Relaxed crystal structures

Nd3PS3 (R3c), no spin, relaxed in r2SCAN:
{"group": "R3c", "cell": {"a": 12.225, "c": 7.468}, "sites": [["Nd", "18b", 0.8364, 0.0398, 0.4167], ["P", "6a", 0, 0, 0.1531], ["S", "18b", 0.8832, 0.263, 0.6166]]}

Nd3S4 (I4/mmm), relaxed in r2SCAN:
{"group": "I4/mmm", "cell": {"a": 5.722, "c": 11.417}, "sites": [["Nd", "2a", 0, 0, 0], ["Nd", "4d", 0, 0.5, 0.25], ["S", "4c", 0, 0.5, 0], ["S", "4e", 0, 0, 0.2482]]}

Nd3Te4 (I4/mmm), relaxed in r2SCAN:
{"group": "I4/mmm", "cell": {"a": 6.347, "c": 12.554}, "sites": [["Nd", "2a", 0, 0, 0], ["Nd", "4d", 0, 0.5, 0.25], ["Te", "4c", 0, 0.5, 0], ["Te", "4e", 0, 0, 0.2552]]}

Sc3Te4 (I-43d), relaxed in r2SCAN:
{"group": "I-43d", "cell": {"a": 9.066}, "sites": [["Sc", "12a", 0.375, 0, 0.25], ["Te", "16c", 0.0598, 0.0598, 0.0598]]}

Nd3PS3 (R3c), relaxed in r2SCAN:
{"group": "R3c", "cell": {"a": 12.229, "c": 7.469}, "sites": [["Nd", "18b", 0.8365, 0.0397, 0.4167], ["P", "6a", 0, 0, 0.1535], ["S", "18b", 0.8832, 0.2629, 0.6166]]}
